Relaxed surfaces of Be6S5Te (P3m1)

Miller indices refer to the conventional cell with roughly a = 3.5 Å, c = 17.5 Å. A slab's termination, or an adsorbate's site, needn't be the most stable one. Unless it was free, the lattice is the bulk crystal's, which may come from another functional.

A (11-20) slab (36 Be, 30 S and 6 Te atoms), relaxed in r2SCAN:
72
Lattice="6.1243 0 0 0 17.4586 0 0 0 23.0996" pbc="T T F"
Te 4.219 16.332 6.408
S 2.067 2.056 7.137
Be 2.401 0.078 7.2
S 4.096 4.871 7.217
S 2.028 7.651 7.239
S 4.087 10.445 7.22
S 2.042 13.249 7.196
Be 3.804 14.197 7.487
Be 3.803 2.94 7.623
Be 2.333 5.723 7.68
Be 3.785 8.522 7.686
Be 2.342 11.331 7.673
Be 5.008 17.334 8.529
Te 1.024 16.39 8.684
S 5.112 1.977 8.881
Be 1.042 2.669 8.872
Be 5.09 5.518 8.929
Be 1.034 8.341 8.937
Be 5.073 11.173 8.901
S 5.093 13.319 8.894
Be 1.027 13.935 8.872
S 1.001 4.809 8.962
S 5.123 7.645 8.983
S 0.99 10.472 8.973
Te 4.093 16.389 10.535
Be 1.979 17.369 10.639
S 2.033 1.995 10.671
Be 4.08 2.664 10.686
S 4.074 4.798 10.684
Be 2.036 5.502 10.71
S 2.052 7.638 10.694
Be 4.084 8.35 10.713
S 4.06 10.483 10.683
Be 2.019 11.181 10.712
S 2.019 13.31 10.687
Be 4.065 13.95 10.667
S 5.095 1.995 12.428
Be 1.018 2.664 12.413
S 1.012 4.798 12.416
Be 5.099 5.502 12.39
S 5.115 7.638 12.405
Be 1.022 8.35 12.387
S 0.998 10.483 12.417
Be 5.082 11.181 12.388
S 5.081 13.31 12.412
Be 1.003 13.95 12.433
Be 5.042 17.369 12.461
Te 1.03 16.389 12.565
S 4.063 4.809 14.138
S 2.061 7.645 14.117
S 4.052 10.472 14.127
S 2.05 1.977 14.219
Be 4.104 2.669 14.228
Be 2.027 5.518 14.171
Be 4.096 8.341 14.163
Be 2.011 11.173 14.198
S 2.031 13.319 14.205
Be 4.089 13.935 14.227
Te 4.086 16.39 14.416
Be 1.946 17.334 14.57
Be 5.395 5.723 15.42
Be 0.723 8.522 15.414
Be 5.404 11.331 15.427
Be 0.741 2.94 15.477
Be 0.741 14.197 15.612
Be 5.464 0.078 15.9
S 1.034 4.871 15.882
S 5.09 7.651 15.86
S 1.025 10.445 15.88
S 5.104 13.249 15.903
S 5.13 2.056 15.962
Te 1.157 16.332 16.692

A (10-10) slab (24 Be, 20 S and 4 Te atoms), relaxed in r2SCAN with the first 24 atoms held:
48
Lattice="3.5359 0 0 0 17.4586 0 0 0 24.4671" pbc="T T F"
S 0 2.071 10.192
Be 0 5.558 10.192
S 0 7.678 10.192
Be 0 11.168 10.192
S 0 13.291 10.192
Be 0 17.444 10.192
Be 1.768 2.752 11.213
S 1.768 4.873 11.213
Be 1.768 8.363 11.213
S 1.768 10.483 11.213
Be 1.768 13.949 11.213
Te 1.768 16.394 11.213
S 1.768 2.071 13.254
Be 1.768 5.558 13.254
S 1.768 7.678 13.254
Be 1.768 11.168 13.254
S 1.768 13.291 13.254
Be 1.768 17.444 13.254
Be 0 2.752 14.275
S 0 4.873 14.275
Be 0 8.363 14.275
S 0 10.483 14.275
Be 0 13.949 14.275
Te 0 16.394 14.275
S 1.768 2.207 7.129
S 1.768 7.713 7.169
S 1.768 13.275 7.16
Be 1.768 0.269 7.323
Be 1.768 5.827 7.676
Be 1.768 11.395 7.674
Te 0 16.403 7.85
Be 0 2.722 8.127
Be 0 8.301 8.144
Be 0 13.886 8.098
S 0 4.883 8.186
S 0 10.456 8.185
S 0 1.967 16.314
Be 0 5.482 16.328
S 0 7.666 16.301
Be 0 11.157 16.322
S 0 13.359 16.311
Be 0 17.226 16.554
Be 1.768 2.945 16.803
Be 1.768 8.639 16.789
Be 1.768 14.318 16.895
S 1.768 4.852 17.272
S 1.768 10.538 17.277
Te 1.768 16.42 17.904
